Relaxed point defects in Ca2Zn17 (R-3m)

Each is one defect in a periodic cell, named by the atoms that it adds and removes. Nearby atoms may have rearranged, and its site needn't be the most stable one. Unless it was free, the lattice is the bulk crystal's, which may come from another functional.

One Ca vacancy (Ca7Zn68), relaxed in r2SCAN:
75
Lattice="0 10.3166 4.3432 8.9344 -5.1583 4.3432 8.9344 5.1583 -4.3432" pbc="T T T"
Zn 8.934 5.158 -2.942
Zn 6.657 3.843 -2.04
Zn 11.212 3.843 -2.04
Zn 8.934 7.788 -2.04
Ca 4.469 2.58 -0.074
Ca 13.399 2.58 -0.074
Ca 8.934 10.314 -0.074
Zn 2.64 0.002 -0.001
Zn 15.229 0.002 -0.001
Zn 1.322 2.285 -0.001
Zn 7.622 2.458 0.003
Zn 10.247 2.458 0.003
Zn 5.939 5.372 0.003
Zn 11.929 5.372 0.003
Zn 7.252 7.645 0.003
Zn 10.617 7.645 0.003
Zn 7.616 13.188 -0.001
Zn 8.934 -0.001 1.3
Zn 4.466 7.738 1.3
Zn 13.403 7.738 1.3
Zn 4.47 -0.039 1.997
Zn 13.399 -0.039 1.997
Zn 2.201 3.89 1.997
Zn 6.797 3.925 2.02
Zn 11.071 3.925 2.02
Zn 15.668 3.89 1.997
Zn 8.934 7.626 2.02
Zn 6.666 11.623 1.997
Zn 11.203 11.623 1.997
Zn 6.698 1.308 2.143
Zn 11.171 1.308 2.143
Zn 4.482 5.146 2.143
Zn 13.387 5.146 2.143
Zn 6.718 9.02 2.143
Zn 11.15 9.02 2.143
Zn 8.934 -2.579 2.177
Zn 2.259 1.304 2.16
Zn 15.61 1.304 2.16
Zn 2.234 9.027 2.177
Zn 15.635 9.027 2.177
Zn 8.934 12.866 2.16
Zn 6.653 -1.307 2.336
Zn 11.216 -1.307 2.336
Zn 2.195 6.415 2.336
Zn 15.674 6.415 2.336
Zn 4.476 10.366 2.336
Zn 13.392 10.366 2.336
Zn 8.934 2.586 2.361
Zn 6.707 6.445 2.361
Zn 11.162 6.445 2.361
Zn 4.449 2.569 3.052
Zn 13.42 2.569 3.052
Zn 8.934 10.338 3.052
Zn 7.613 -2.873 4.343
Zn 5.749 0.318 4.323
Zn 12.12 0.318 4.323
Zn 7.109 2.579 4.342
Zn 10.76 2.579 4.342
Zn 3.149 4.82 4.323
Zn 14.719 4.82 4.323
Zn 5.788 4.867 4.342
Zn 12.081 4.867 4.342
Ca 8.934 5.158 4.289
Zn 1.318 8.029 4.343
Zn 7.613 8.028 4.342
Zn 10.255 8.028 4.342
Zn 6.335 10.338 4.323
Zn 11.534 10.338 4.323
Ca 8.934 -0.007 4.409
Ca 4.461 7.741 4.409
Ca 13.407 7.741 4.409
Zn 8.934 2.524 6.351
Zn 6.653 6.475 6.351
Zn 11.215 6.475 6.351
Zn 8.934 5.158 7.41

One Zn vacancy (Ca8Zn67), relaxed in r2SCAN:
75
Lattice="0 10.3166 4.3432 8.9344 -5.1583 4.3432 8.9344 5.1583 -4.3432" pbc="T T T"
Zn 8.932 5.158 -3.045
Zn 8.934 2.579 -2.172
Zn 11.162 6.438 -2.149
Zn 6.661 3.843 -1.997
Zn 11.212 3.849 -2.004
Zn 8.911 7.799 -2.015
Ca 4.467 2.573 -0.062
Ca 13.402 2.562 -0.096
Ca 8.909 10.322 -0.072
Zn 2.654 0 0
Zn 6.28 0 0
Zn 11.571 0 0
Zn 15.232 0 0
Zn 1.319 2.282 0.011
Zn 7.616 2.282 0.011
Zn 10.26 2.286 -0.003
Zn 3.144 5.458 0.004
Zn 5.79 5.458 0.004
Zn 7.121 7.743 -0.011
Zn 10.748 7.732 0.011
Zn 7.609 13.189 0.003
Ca 8.96 5.153 0.072
Zn 12.134 5.455 0.087
Zn 14.669 5.455 0.087
Zn 8.937 -0.001 1.299
Zn 13.402 7.695 1.307
Zn 4.467 7.752 1.291
Zn 13.402 -0.054 2.023
Zn 4.467 -0.04 2.043
Zn 2.182 3.891 2.009
Zn 6.753 3.891 2.009
Zn 11.244 3.91 1.989
Zn 15.559 3.91 1.989
Zn 8.957 7.675 2.015
Zn 6.657 11.626 2.004
Zn 11.207 11.632 1.997
Zn 6.707 9.036 2.149
Zn 8.934 -2.579 2.172
Zn 6.707 1.28 2.194
Zn 11.188 1.309 2.165
Zn 15.615 1.309 2.165
Zn 4.467 5.158 2.172
Zn 11.188 9.008 2.178
Zn 15.615 9.008 2.178
Zn 6.657 -1.309 2.339
Zn 11.207 -1.315 2.346
Zn 8.957 2.641 2.328
Zn 2.182 6.426 2.334
Zn 6.753 6.426 2.334
Zn 4.467 10.357 2.3
Zn 13.402 10.37 2.32
Zn 11.244 6.406 2.354
Zn 15.559 6.406 2.354
Zn 13.402 2.622 3.037
Zn 8.937 10.317 3.045
Zn 4.467 2.565 3.052
Zn 7.609 -2.873 4.34
Zn 10.748 2.585 4.333
Zn 3.144 4.859 4.339
Zn 5.79 4.859 4.339
Zn 12.134 4.861 4.256
Zn 14.669 4.861 4.256
Ca 8.96 5.164 4.271
Zn 1.319 8.035 4.332
Zn 7.616 8.035 4.332
Zn 10.26 8.031 4.347
Ca 8.909 -0.005 4.415
Zn 7.121 2.573 4.354
Ca 4.467 7.744 4.405
Ca 13.402 7.755 4.439
Zn 6.661 6.473 6.341
Zn 11.212 6.468 6.347
Zn 8.911 2.517 6.358
Zn 11.162 3.878 6.493
Zn 8.932 5.159 7.388
